Relaxed point defects in CuP15 (P21/c)

Each is one defect in a periodic cell, named by the atoms that it adds and removes. Nearby atoms may have rearranged, and its site needn't be the most stable one. Unless it was free, the lattice is the bulk crystal's, which may come from another functional.

One Cu vacancy (Cu3P60, charge +1), loosely relaxed in r2SCAN:
63
Lattice="9.6933 0 0.0223 0 10.7336 0 -3.0637 0 13.4607" pbc="T T T"
P 2.422 8.171 0.242
P 5.374 8.111 0.294
P 8.709 8.671 0.387
P 0.596 7.245 0.989
P 7.178 7.227 1.122
P 3.867 6.799 1.189
P 2.726 9.974 1.479
P 5.033 9.976 1.453
P 8.797 10.351 1.76
P 5.769 3.59 3.126
P -0.602 3.888 3.091
P 2.784 3.66 3.162
P 0.64 7.755 3.214
P 7.092 7.826 3.315
P 4.248 2.042 3.4
P 3.883 7.472 3.392
P 1.013 2.436 3.489
P 7.539 2.383 3.545
P 2.368 9.051 3.489
P 5.335 9.108 3.484
P 8.747 9.254 3.606
P -0.622 5.162 4.849
P 5.435 4.708 5.027
P 3.13 4.765 5.074
Cu 7.106 6.323 5.076
P 4.294 1.616 5.67
P 0.982 2.102 5.724
P 7.576 2.094 5.797
P 2.81 3.037 6.44
P -0.555 3.556 6.353
P 5.749 3.065 6.473
P 0.907 7.711 7.046
P 3.872 7.747 7.106
P 7.201 7.279 7.175
P -0.899 8.706 7.749
P 5.663 8.727 7.858
P 2.368 9.139 7.873
Cu -0.501 4.468 8.443
P 3.533 5.979 8.44
P 1.204 6.052 8.486
P 7.202 5.629 8.615
P 4.252 1.691 9.848
P -2.145 1.416 9.882
P 1.266 1.581 9.917
P 2.706 3.231 10.021
P -0.879 8.381 9.981
P -0.497 2.862 10.108
P 5.991 2.961 10.145
P 5.633 8.283 10.097
P 2.406 8.686 10.133
P 7.282 6.842 10.41
P 3.849 7.049 10.373
P 0.872 7.149 10.389
P -2.134 0.395 11.797
P 3.942 0.734 11.839
Cu 5.623 9.849 11.837
P 1.595 0.661 11.931
P 2.74 3.83 12.25
P -0.55 3.448 12.304
P 6.005 3.499 12.342
P -2.139 2.154 13.112
P 1.235 2.511 13.134
P 4.241 2.502 13.145

One Cu vacancy (Cu3P60, charge -1), loosely relaxed in r2SCAN:
63
Lattice="9.6933 0 0.0223 0 10.7336 0 -3.0637 0 13.4607" pbc="T T T"
P 2.513 8.282 0.233
P 5.497 8.178 0.308
P 8.764 8.719 0.387
P 0.706 7.341 1.009
P 7.267 7.213 1.121
P 3.948 6.898 1.162
P 2.864 10.082 1.472
P 5.2 10.05 1.485
P 8.684 10.408 1.68
P 5.737 3.616 3.161
P 2.723 3.674 3.185
P -0.63 3.907 3.191
P 0.746 7.831 3.193
P 7.208 7.803 3.311
P 4.208 2.079 3.429
P 3.96 7.556 3.372
P 0.969 2.421 3.519
P 5.479 9.123 3.49
P 2.465 9.15 3.452
P 8.824 9.317 3.513
P 7.492 2.388 3.567
P 5.411 4.755 5.036
P -0.556 5.132 4.977
P 3.065 4.817 5.079
Cu 7.152 6.3 5.054
P 4.232 1.668 5.702
P 0.947 2.079 5.753
P 7.495 2.061 5.791
P -0.623 3.505 6.386
P 2.741 3.087 6.453
P 5.709 3.093 6.483
P 0.92 7.671 7.038
P 7.227 7.291 7.147
P 3.904 7.705 7.093
P -0.864 8.7 7.75
P 5.674 8.722 7.842
P 2.39 9.085 7.861
P 3.567 5.942 8.439
Cu -0.553 4.457 8.467
P 1.203 6 8.479
P 7.165 5.654 8.563
P -2.199 1.379 9.918
P 1.186 1.57 9.901
P 4.184 1.639 9.86
P 2.653 3.191 10.032
P -0.854 8.368 9.97
P -0.568 2.859 10.12
P 5.639 8.294 10.085
P 2.417 8.638 10.122
P 5.923 2.915 10.151
P 7.281 6.841 10.367
P 3.881 7.022 10.363
P 0.88 7.109 10.372
P -2.109 0.336 11.808
P 3.871 0.654 11.821
Cu 5.617 9.836 11.801
P 1.508 0.605 11.889
P -0.616 3.415 12.319
P 5.932 3.423 12.336
P 2.676 3.764 12.264
P -2.193 2.091 13.107
P 1.161 2.44 13.12
P 4.172 2.419 13.139

One Cu vacancy (Cu3P60, charge +2, atomic moments summing to 0.6 μB), loosely relaxed in r2SCAN:
63
Lattice="9.6933 0 0.0223 0 10.7336 0 -3.0637 0 13.4607" pbc="T T T"
P 5.351 8.169 0.33
P 2.412 8.274 0.272
P 8.672 8.758 0.436
P 0.58 7.349 0.997
P 3.826 6.862 1.212
P 7.161 7.289 1.155
P 5.046 10.015 1.524
P 2.742 10.052 1.546
P 8.871 10.394 1.887
P -0.535 3.826 3.038
P 5.824 3.534 3.083
P 2.845 3.614 3.142
P 0.627 7.815 3.255
P 4.301 1.992 3.394
P 3.848 7.502 3.427
P 7.067 7.844 3.353
P 7.602 2.336 3.516
P 1.078 2.395 3.497
P 2.363 9.108 3.543
P 5.316 9.124 3.545
P 8.716 9.266 3.713
P -0.652 5.099 4.79
P 3.186 4.731 5.048
P 5.486 4.667 4.981
Cu 7.126 6.297 5.075
P 4.347 1.582 5.666
P 1.037 2.083 5.734
P 7.633 2.057 5.796
P -0.513 3.537 6.344
P 2.873 3.02 6.433
P 5.806 3.04 6.451
P 0.863 7.714 7.053
P 3.827 7.745 7.103
P 7.17 7.262 7.18
P -0.945 8.708 7.749
P 5.626 8.711 7.854
P 2.326 9.142 7.876
Cu -0.515 4.477 8.427
P 3.491 5.982 8.439
P 1.168 6.061 8.496
P 7.205 5.63 8.64
P -2.133 1.421 9.799
P 4.244 1.688 9.805
P 1.281 1.586 9.877
P 2.714 3.242 10
P -0.923 8.382 9.992
P -0.484 2.858 10.079
P 5.997 2.944 10.106
P 5.585 8.266 10.099
P 2.368 8.686 10.137
P 7.24 6.844 10.437
P 3.801 7.041 10.378
P 0.833 7.154 10.408
P -2.221 0.399 11.716
P 3.927 0.719 11.787
Cu 5.586 9.833 11.842
P 1.593 0.651 11.883
P 2.753 3.825 12.233
P -0.54 3.431 12.28
P 6.018 3.452 12.33
P -2.114 2.121 13.09
P 1.248 2.492 13.103
P 4.24 2.467 13.115

One P vacancy (Cu4P59, charge +1), loosely relaxed in r2SCAN:
63
Lattice="9.6933 0 0.0223 0 10.7336 0 -3.0637 0 13.4607" pbc="T T T"
P 2.568 8.448 0.426
P 8.742 8.75 0.415
P 5.215 8.453 0.468
P 0.8 7.405 1.167
P 7.004 7.416 1.195
Cu 1.004 0.821 1.733
P 8.696 10.401 1.79
P 2.741 9.991 1.949
P 4.992 10.073 1.932
P 5.722 3.57 3.108
P 2.729 3.713 3.136
P -0.699 3.867 3.098
P 4.166 2.069 3.379
P 0.963 2.445 3.396
P 0.702 7.817 3.367
P 7.092 7.868 3.403
P 7.459 2.319 3.509
P 8.775 9.289 3.646
P 2.254 9.252 3.981
P 5.523 9.316 3.965
P 3.931 7.85 4.514
P -0.582 5.057 4.906
P 5.399 4.659 5.015
Cu 7.109 6.221 4.999
P 3.053 4.726 5.093
P 4.204 1.59 5.626
P 0.914 1.973 5.628
P 7.475 1.979 5.733
P -0.633 3.41 6.315
P 2.69 2.953 6.413
P 5.688 2.992 6.453
P 0.909 7.66 6.865
P 3.907 7.912 6.896
P 7.228 7.269 7.018
P -0.871 8.715 7.55
P 5.771 8.831 7.653
P 2.291 9.194 7.651
P 3.559 5.968 8.078
P 1.209 6.005 8.308
Cu -0.556 4.442 8.384
P 7.163 5.655 8.459
P 1.291 1.675 9.825
P 4.274 1.73 9.844
P -0.826 8.418 9.778
P -2.131 1.411 9.862
P 5.658 8.331 9.899
P 2.448 8.674 9.884
P 3.902 7.022 10.002
P -0.502 2.884 10.147
P 2.757 3.282 10.123
P 7.305 6.902 10.219
P 0.909 7.162 10.193
P 6.025 2.95 10.28
P -2.02 0.197 11.659
P 1.578 0.531 11.723
P 3.93 0.59 11.718
Cu 5.661 9.763 11.751
P -0.532 3.276 12.409
P 2.76 3.667 12.401
P 6.021 3.257 12.508
P -2.079 1.822 13.085
P 1.248 2.25 13.115
P 4.222 2.228 13.188

One P vacancy (Cu4P59, charge -1), loosely relaxed in r2SCAN:
63
Lattice="9.6933 0 0.0223 0 10.7336 0 -3.0637 0 13.4607" pbc="T T T"
P 2.486 8.739 0.399
P 8.815 8.84 0.515
P 5.62 8.887 0.93
P 4.001 7.368 1.143
P 0.793 7.537 1.123
P 7.287 7.412 1.18
Cu 0.854 1.045 1.703
P 2.727 10.437 1.725
P 8.601 10.533 1.851
P 2.795 3.874 3.057
P 5.772 3.855 3.076
P -0.608 4.169 3.126
P 5.59 9.337 3.102
P 4.28 2.269 3.237
P 0.992 2.655 3.318
P 0.805 7.959 3.32
P 7.532 2.618 3.401
P 3.986 7.81 3.372
P 7.271 7.9 3.404
P 2.474 9.366 3.591
P 8.852 9.39 3.67
P 3.092 4.925 5.007
P 5.441 4.876 5.01
P -0.496 5.239 5.008
Cu 7.199 6.389 5.111
P 4.273 1.748 5.485
P 0.989 2.117 5.535
P 7.524 2.14 5.597
P 2.766 3.115 6.294
P -0.571 3.504 6.292
P 5.738 3.129 6.357
P 0.953 7.669 7.139
P 7.262 7.29 7.225
P 3.93 7.692 7.19
P -0.829 8.666 7.898
P 5.701 8.675 7.981
P 2.424 9.04 8.024
Cu -0.522 4.385 8.425
P 3.599 5.864 8.444
P 1.235 5.924 8.489
P 7.195 5.591 8.559
P -2.229 1.37 9.834
P 1.178 1.524 9.847
P 4.174 1.607 9.822
P 2.638 3.142 10.033
P -0.572 2.807 10.101
P -0.82 8.23 10.101
P 5.894 2.899 10.155
P 5.662 8.15 10.196
P 2.446 8.468 10.267
P 7.31 6.692 10.421
P 0.905 6.94 10.434
P 3.914 6.856 10.418
P -2.118 0.238 11.668
P 3.863 0.547 11.75
P 1.488 0.479 11.795
Cu 5.623 9.742 11.851
P -0.617 3.289 12.329
P 2.651 3.648 12.282
P 5.906 3.304 12.362
P -2.207 1.911 13.042
P 1.153 2.274 13.091
P 4.14 2.274 13.118

One P vacancy (Cu4P59, charge -3), relaxed in r2SCAN:
63
Lattice="9.6933 0 0.0223 0 10.7336 0 -3.0637 0 13.4607" pbc="T T T"
P 5.158 8.07 0.428
P 8.688 8.904 0.441
P 0.73 7.573 0.734
P 7.139 7.44 1.051
P 5.095 9.993 1.468
P 2.802 10.065 1.604
Cu 1.074 0.915 1.722
P 8.765 10.488 1.914
P 0.777 7.618 2.978
P 5.767 3.792 3.136
P 2.77 3.859 3.129
P -0.618 4.024 3.139
P 4.24 2.239 3.304
P 7.195 7.852 3.308
P 1.024 2.552 3.371
P 4.133 7.398 3.391
P 7.496 2.511 3.479
P 2.526 8.822 3.511
P -0.734 9.15 3.578
P 5.45 9.106 3.675
P -0.498 5.16 4.987
P 5.429 4.847 5.061
P 3.093 4.93 5.082
Cu 7.221 6.351 5.06
P 4.24 1.723 5.562
P 0.976 2.063 5.601
P 7.507 2.087 5.675
P -0.584 3.477 6.332
P 2.737 3.092 6.356
P 5.721 3.098 6.419
P 0.93 7.737 7.128
P 7.239 7.338 7.177
P 3.882 7.762 7.164
P -0.87 8.711 7.889
P 5.673 8.721 7.96
P 2.393 9.093 8.051
Cu -0.539 4.46 8.434
P 3.547 5.936 8.415
P 7.172 5.642 8.516
P 1.21 5.999 8.483
P 7.435 1.491 9.882
P 1.158 1.62 9.853
P 4.173 1.715 9.874
P -0.587 2.906 10.136
P 2.628 3.235 10.125
P -0.87 8.28 10.084
P 5.623 8.18 10.161
P 5.879 3.022 10.29
P 2.412 8.517 10.312
P 7.273 6.72 10.39
P 3.866 6.88 10.416
P 0.866 6.983 10.446
P -2.096 0.208 11.602
P 3.85 0.56 11.745
P 1.493 0.481 11.766
Cu 5.599 9.777 11.795
P -0.611 3.295 12.381
P 2.681 3.651 12.381
P 5.934 3.248 12.511
P -2.135 1.826 13.07
P 1.155 2.258 13.113
P 4.143 2.212 13.201
P -0.681 8.705 13.441

One interstitial Cu atom (Cu5P60, charge +1), relaxed in r2SCAN:
65
Lattice="9.6933 0 0.0223 0 10.7336 0 -3.0637 0 13.4607" pbc="T T T"
P 2.524 8.378 0.326
P 5.529 8.361 0.349
P 8.864 8.741 0.433
P 0.767 7.357 1.117
P 4.016 7.038 1.213
P 7.287 7.361 1.155
Cu 1.019 0.947 1.635
P 2.82 10.168 1.62
P 5.21 10.208 1.573
P 8.789 10.439 1.781
P 2.648 3.764 3.011
P 8.937 3.939 3.047
P 5.646 3.715 3.054
P 4.123 2.175 3.325
P 0.897 2.503 3.33
P 0.832 7.899 3.315
P 4.044 7.644 3.438
P 7.23 7.911 3.357
P 7.371 2.446 3.462
P 2.542 9.22 3.591
P 5.521 9.253 3.565
P -0.815 9.354 3.624
P 2.894 4.858 4.925
P 5.319 4.85 4.942
P -0.716 5.094 4.874
Cu 1.129 6.381 5.013
Cu 7.078 6.354 5.021
P 4.125 1.775 5.604
P 0.861 2.055 5.569
P 7.366 2.128 5.705
P 2.585 3.138 6.339
P -0.681 3.457 6.316
P 5.596 3.194 6.412
P 0.978 7.449 7.047
P 7.246 7.22 7.129
P 3.99 7.575 7.071
P -0.799 8.593 7.648
P 2.444 8.958 7.741
P 5.715 8.664 7.826
Cu -0.523 4.374 8.423
P 7.194 5.573 8.528
P 3.645 5.827 8.452
P 1.269 5.85 8.536
P -2.146 1.348 9.831
P 4.257 1.609 9.835
P 1.263 1.53 9.856
P -0.807 8.308 9.882
P 2.469 8.587 10.022
P -0.503 2.795 10.096
P 2.726 3.148 10.055
P 5.692 8.215 10.067
P 5.989 2.881 10.174
P 7.343 6.77 10.326
P 3.921 6.968 10.343
P 0.928 7.077 10.357
P -2.02 0.225 11.675
P 1.569 0.519 11.82
P 3.938 0.567 11.772
Cu 5.704 9.755 11.793
P -0.539 3.325 12.311
P 2.75 3.679 12.296
P 5.996 3.313 12.381
P -2.105 1.92 13.015
P 1.228 2.329 13.094
P 4.227 2.29 13.14

One interstitial Cu atom (Cu5P60, charge -1), loosely relaxed in r2SCAN:
65
Lattice="9.6933 0 0.0223 0 10.7336 0 -3.0637 0 13.4607" pbc="T T T"
P 2.465 8.422 0.245
P 5.512 8.399 0.377
P 8.783 8.784 0.498
P 3.932 6.97 0.988
P 0.711 7.394 1.033
P 7.209 7.462 1.342
P 5.11 10.195 1.643
Cu 1.133 0.934 1.707
P 2.807 10.033 1.773
P 8.918 10.454 1.892
Cu 6.983 0.615 2.484
P 2.655 3.873 3.074
P 5.652 3.866 3.099
P 8.987 4.006 3.076
P 3.934 7.091 3.145
P 4.154 2.281 3.304
P 0.819 7.742 3.269
P 0.942 2.546 3.353
P 7.351 2.56 3.486
P 7.138 8.117 3.512
P 2.685 8.815 3.618
P -0.674 9.29 3.704
P 5.741 9.79 3.712
P -0.613 5.174 4.883
P 5.342 4.911 5.025
P 2.969 4.998 4.982
Cu 7.138 6.443 5.087
P 4.143 1.77 5.549
P 0.89 2.078 5.583
P 7.399 2.116 5.684
P 2.635 3.152 6.307
P -0.676 3.499 6.264
P 5.619 3.167 6.388
P 0.906 7.621 7.104
P 7.231 7.253 7.223
P 3.908 7.646 7.15
P -0.864 8.636 7.872
P 5.669 8.653 7.944
P 2.39 9.005 7.942
Cu -0.558 4.365 8.392
P 3.568 5.85 8.45
P 1.201 5.909 8.492
P 7.166 5.568 8.573
P -2.215 1.321 9.847
P 1.188 1.48 9.87
P 4.191 1.558 9.86
P 2.655 3.099 10.026
P -0.563 2.774 10.074
P -0.852 8.231 10.075
P 5.917 2.846 10.199
P 5.634 8.147 10.168
P 2.409 8.506 10.195
P 7.282 6.692 10.421
P 3.869 6.881 10.405
P 0.883 6.963 10.42
P -2.084 0.193 11.688
P 3.862 0.526 11.794
Cu 5.631 9.729 11.846
P 1.491 0.489 11.852
P -0.607 3.302 12.288
P 2.688 3.655 12.263
P 5.946 3.259 12.406
P -2.13 1.873 13.053
P 1.162 2.326 13.089
P 4.151 2.266 13.138

One interstitial Cu atom (Cu5P60, charge -3), loosely relaxed in r2SCAN:
65
Lattice="9.6933 0 0.0223 0 10.7336 0 -3.0637 0 13.4607" pbc="T T T"
P 2.444 8.618 0.376
P 5.523 8.627 0.507
P 8.801 8.818 0.513
P 0.735 7.471 1.179
P 3.971 7.27 1.261
P 7.218 7.487 1.273
Cu 0.973 1.097 1.626
Cu 7.056 1.07 1.705
P 2.704 10.323 1.738
P 5.284 10.378 1.893
P 8.854 10.497 1.924
P 5.643 4.022 3.027
P 8.973 4.187 3.039
P 2.637 4.079 3.062
P 4.117 2.451 3.152
P 7.353 2.634 3.329
P 0.903 2.684 3.26
P 0.776 7.87 3.365
P 3.981 7.699 3.466
P 7.213 7.965 3.489
P 2.451 9.279 3.666
P 5.504 9.279 3.799
P -0.8 9.384 3.759
P -0.624 5.167 4.931
P 5.333 4.906 5.022
P 2.942 4.956 5.083
Cu 7.133 6.379 5.139
P 4.133 1.786 5.334
P 0.848 2.059 5.387
P 7.391 2.076 5.457
P -0.71 3.414 6.226
P 2.614 3.073 6.252
P 5.609 3.095 6.294
P 0.921 7.601 7.135
P 3.918 7.644 7.192
P 7.235 7.266 7.251
P -0.841 8.629 7.926
P 5.673 8.656 8.019
P 2.392 8.968 8.042
Cu -0.588 4.306 8.361
P 3.582 5.793 8.413
P 1.195 5.832 8.462
P 7.165 5.546 8.562
P -2.207 1.233 9.754
P 1.194 1.482 9.766
P 4.17 1.467 9.823
P -0.6 2.732 10.045
P 5.949 2.798 10.061
P 2.691 3.049 10.116
P -0.833 8.185 10.102
P 5.641 8.081 10.196
P 2.418 8.381 10.248
P 7.297 6.628 10.438
P 0.874 6.845 10.411
P 3.89 6.759 10.401
P -2.165 0.216 11.665
P 1.413 0.359 11.684
P 3.808 0.406 11.757
Cu 5.608 9.666 11.846
P 6.228 3.554 12.011
P -0.615 3.24 12.216
P 2.69 3.419 12.402
P -2.224 1.967 12.943
P 1.105 2.086 13.03
P 4.198 2.008 13.117

One interstitial P atom (Cu4P61, charge +1), loosely relaxed in r2SCAN:
65
Lattice="9.6933 0 0.0223 0 10.7336 0 -3.0637 0 13.4607" pbc="T T T"
P 5.179 8.231 0.3
P 2.241 8.324 0.263
P 8.533 8.93 0.425
P 0.38 7.459 0.99
P 3.672 6.869 1.132
P 7.032 7.436 1.113
P 4.818 10.015 1.569
Cu 1.016 0.974 1.679
P 2.556 9.983 1.68
P 8.794 10.48 2.052
P 6.958 0.83 2.372
P 2.875 3.741 3.138
P 5.821 3.711 3.121
P -0.501 3.999 3.092
P 0.52 7.673 3.243
P 4.345 2.093 3.324
P 1.1 2.506 3.396
P 3.779 7.399 3.368
P 6.993 7.861 3.361
P 7.599 2.497 3.579
P 2.258 8.933 3.624
P 5.19 9.094 3.576
P 8.712 9.172 3.799
P -0.498 5.108 4.954
P 3.153 4.722 5.122
P 5.496 4.698 5.076
Cu 7.187 6.301 5.073
P 4.356 1.544 5.549
P 1.029 1.993 5.62
P 7.623 1.988 5.785
P 2.85 2.906 6.38
P 5.789 2.964 6.447
P -0.512 3.435 6.358
P 0.951 7.718 7.029
P 3.938 7.76 7.075
P 7.265 7.324 7.151
P -0.832 8.736 7.753
P 5.713 8.758 7.844
P 2.423 9.131 7.854
Cu -0.5 4.463 8.434
P 1.241 6.023 8.433
P 3.596 5.964 8.371
P 7.198 5.649 8.519
P -2.131 1.381 9.835
P 1.257 1.591 9.849
P 4.247 1.674 9.81
P 2.706 3.224 9.952
P -0.825 8.358 9.967
P -0.507 2.856 10.111
P 6.01 2.925 10.105
P 5.67 8.268 10.083
P 2.453 8.639 10.105
P 7.321 6.816 10.347
P 3.903 7.008 10.323
P 0.915 7.107 10.345
P -2.054 0.273 11.701
P 1.597 0.636 11.845
P 3.927 0.738 11.787
Cu 5.612 9.864 11.792
P 2.721 3.856 12.166
P -0.551 3.38 12.329
P 6.043 3.444 12.283
P -2.136 1.976 13.027
P 1.277 2.468 13.075
P 4.231 2.555 13.055

One interstitial P atom (Cu4P61, charge +3), loosely relaxed in r2SCAN:
65
Lattice="9.6933 0 0.0223 0 10.7336 0 -3.0637 0 13.4607" pbc="T T T"
P 2.356 8.328 0.427
P 5.342 8.288 0.389
P 8.718 8.766 0.47
P 0.576 7.359 1.214
P 7.151 7.371 1.196
P 3.84 6.968 1.297
Cu 0.984 1.013 1.636
P 5.054 10.15 1.586
P 2.691 10.162 1.658
P 8.699 10.534 1.787
P 5.944 3.668 2.937
P -0.372 4.122 2.933
P 3.047 3.716 2.995
P 4.472 2.059 3.225
P 1.202 2.596 3.299
P 7.791 2.591 3.325
P 7.086 7.953 3.379
P 0.593 8.157 3.394
P 3.856 7.608 3.511
P 5.335 9.225 3.603
P 2.445 9.296 3.675
P 8.608 9.541 3.692
P 5.611 4.665 4.885
P -0.636 5.219 4.852
P 3.373 4.69 4.965
Cu 7.102 6.369 5.016
P 1.115 6.627 5.032
P 4.519 1.563 5.478
P 1.174 2.119 5.534
P 7.796 2.159 5.57
P 3.03 2.955 6.299
P 5.95 3.02 6.325
P -0.361 3.527 6.306
P 3.883 7.526 7.021
P 7.144 7.201 7.125
P 0.804 7.52 7.116
P -0.981 8.668 7.658
P 2.379 8.987 7.653
P 5.599 8.648 7.773
Cu -0.594 4.357 8.427
P 3.568 5.81 8.429
P 7.118 5.543 8.506
P 1.204 5.8 8.491
P -2.227 1.305 9.811
P 1.187 1.498 9.823
P 4.18 1.585 9.802
P -0.919 8.307 9.879
P 2.382 8.603 9.948
P 2.643 3.122 10.044
P 5.602 8.212 10.033
P -0.584 2.752 10.082
P 5.916 2.848 10.149
P 7.241 6.754 10.304
P 3.823 6.983 10.312
P 0.845 7.074 10.271
P -2.09 0.201 11.672
P 3.854 0.555 11.75
P 1.486 0.495 11.795
Cu 5.611 9.758 11.789
P -0.613 3.315 12.289
P 2.667 3.665 12.282
P 5.914 3.302 12.355
P -2.182 1.916 12.988
P 1.149 2.305 13.071
P 4.149 2.276 13.117

One interstitial P atom (Cu4P61, charge -1), loosely relaxed in r2SCAN:
65
Lattice="9.6933 0 0.0223 0 10.7336 0 -3.0637 0 13.4607" pbc="T T T"
P 2.463 8.492 0.083
P 5.572 8.479 0.125
P 4.006 6.945 0.412
P 8.831 8.764 0.362
P 0.789 7.411 0.961
P 7.221 7.389 1.048
P 2.842 10.136 1.539
P 5.134 10.223 1.48
Cu 1.023 0.884 1.651
P 8.752 10.439 1.723
P 4.116 6.317 2.452
P 5.747 3.381 3.116
P 2.723 3.506 3.099
P -0.701 3.74 3.148
P 0.85 7.813 3.172
P 7.188 7.893 3.261
P 4.181 1.906 3.521
P 0.949 2.311 3.495
P -0.79 9.258 3.513
P 2.443 9.274 3.549
P 5.604 9.401 3.529
P 7.479 2.184 3.661
P 4.084 7.885 3.882
P 5.401 4.686 4.895
P 3.039 4.771 4.908
P -0.59 5.052 4.871
Cu 7.124 6.275 4.939
P 4.191 1.667 5.803
P 0.921 2.013 5.763
P 7.456 2.031 5.895
P 2.679 3.132 6.409
P -0.63 3.482 6.367
P 5.67 3.147 6.483
P 0.897 7.628 6.979
P 7.184 7.239 7.071
P 3.854 7.589 7.133
P -0.906 8.671 7.639
P 5.621 8.663 7.781
P 2.37 9.055 7.772
Cu -0.558 4.464 8.451
P 7.142 5.633 8.517
P 3.509 5.913 8.548
P 1.168 6.011 8.489
P -2.22 1.489 9.874
P 1.186 1.623 9.92
P 4.191 1.728 9.882
P -0.921 8.409 9.869
P 5.606 8.29 10.043
P -0.563 2.917 10.148
P 2.644 3.249 10.111
P 2.364 8.719 10.05
P 5.911 3.014 10.251
P 7.256 6.842 10.31
P 0.827 7.198 10.329
P 3.81 7.099 10.418
P -2.096 0.322 11.683
P 3.877 0.645 11.794
Cu 5.637 9.835 11.759
P 1.503 0.609 11.879
P -0.608 3.409 12.37
P 2.699 3.754 12.356
P 5.934 3.378 12.466
P -2.155 1.98 13.081
P 4.162 2.34 13.193
P 1.164 2.42 13.157

One interstitial P atom (Cu4P61, charge -3), loosely relaxed in r2SCAN:
65
Lattice="9.6933 0 0.0223 0 10.7336 0 -3.0637 0 13.4607" pbc="T T T"
P 5.27 8.612 0.176
P 2.388 8.222 0.255
P 8.633 9.002 0.344
P 0.407 7.488 0.846
P 7.017 7.586 0.858
P 3.557 6.575 1.205
Cu 0.955 0.89 1.745
P 2.587 9.921 1.706
P 4.901 10.152 1.694
P 8.531 10.624 1.787
P 1.796 5.355 1.979
P 2.829 3.893 3.109
P 0.42 7.635 3.071
P -0.653 3.875 3.217
P 7.032 7.821 3.171
P 5.683 3.188 3.316
P 3.791 7.289 3.291
P 1.104 2.538 3.415
P 8.624 9.317 3.528
P 2.216 8.784 3.579
P 5.223 8.942 3.572
P 7.595 2.263 3.762
P 4.571 1.427 3.981
P 5.5 4.58 5.039
P -0.486 5.126 4.986
Cu 7.155 6.235 4.962
P 3.24 4.78 5.178
P 1.102 2.078 5.646
P 7.615 2.037 5.987
P 4.419 1.597 6.11
P -0.47 3.483 6.402
P 2.819 3.08 6.544
P 5.862 3.131 6.71
P 7.285 7.311 7.049
P 1.004 7.677 6.972
P 3.984 7.754 7.03
P -0.789 8.721 7.651
P 5.761 8.767 7.784
P 2.456 9.123 7.789
P 3.646 6.001 8.387
Cu -0.45 4.499 8.463
P 7.263 5.708 8.508
P 1.292 6.046 8.452
P -2.176 1.561 9.905
P 1.27 1.75 9.885
P 4.238 1.879 9.907
P -0.775 8.447 9.877
P 5.715 8.356 10.027
P 2.495 8.718 10.061
P -0.507 2.98 10.193
P 2.694 3.398 10.183
P 5.984 3.112 10.342
P -2.322 6.91 10.278
P 3.949 7.091 10.313
P 0.955 7.191 10.327
P -2.057 0.36 11.69
Cu 5.652 9.916 11.723
P 1.566 0.625 11.795
P 3.899 0.702 11.761
P -0.557 3.406 12.435
P 2.724 3.768 12.455
P 5.981 3.384 12.567
P -2.11 1.964 13.148
P 1.207 2.366 13.184
P 4.194 2.333 13.252

One interstitial P atom (Cu4P61, charge +2, atomic moments summing to 0.5 μB), loosely relaxed in r2SCAN:
65
Lattice="9.6933 0 0.0223 0 10.7336 0 -3.0637 0 13.4607" pbc="T T T"
P 5.202 8.211 0.319
P 2.265 8.322 0.296
P 8.551 8.902 0.412
P 0.403 7.454 1.015
P 7.06 7.401 1.114
P 3.692 6.865 1.168
P 4.843 9.993 1.578
Cu 1.043 0.986 1.669
P 2.579 10.002 1.69
P 8.83 10.493 1.977
P 7.005 1 2.133
P 5.798 3.774 3.135
P -0.464 4.059 3.098
P 2.863 3.773 3.156
P 4.341 2.135 3.288
P 0.498 7.753 3.267
P 1.1 2.515 3.388
P 3.773 7.399 3.41
P 7.005 7.855 3.353
P 7.61 2.595 3.525
P 2.27 8.966 3.639
P 5.197 9.064 3.58
P 8.669 9.249 3.772
P -0.494 5.123 4.979
P 5.493 4.727 5.107
Cu 7.196 6.324 5.076
P 3.144 4.725 5.158
P 4.357 1.558 5.52
P 1.024 1.978 5.6
P 7.617 1.977 5.706
P -0.513 3.414 6.341
P 2.841 2.889 6.383
P 5.803 2.95 6.424
P 0.944 7.714 7.032
P 3.936 7.75 7.075
P 7.265 7.325 7.155
P -0.836 8.733 7.765
P 5.708 8.749 7.848
P 2.421 9.119 7.86
Cu -0.509 4.462 8.419
P 1.239 6.01 8.424
P 3.592 5.951 8.365
P 7.187 5.637 8.503
P -2.153 1.41 9.834
P 4.238 1.7 9.821
P 1.242 1.605 9.859
P 2.69 3.238 10.024
P -0.834 8.338 9.977
P -0.519 2.872 10.115
P 5.67 8.24 10.076
P 2.45 8.62 10.108
P 5.995 2.952 10.173
P 7.318 6.788 10.342
P 3.899 6.986 10.32
P 0.911 7.089 10.341
P -2.059 0.266 11.677
P 3.906 0.653 11.744
P 1.562 0.599 11.829
Cu 5.635 9.833 11.773
P -0.557 3.375 12.343
P 2.712 3.796 12.266
P 6.03 3.409 12.373
P -2.119 1.948 13.029
P 1.237 2.408 13.107
P 4.223 2.421 13.054
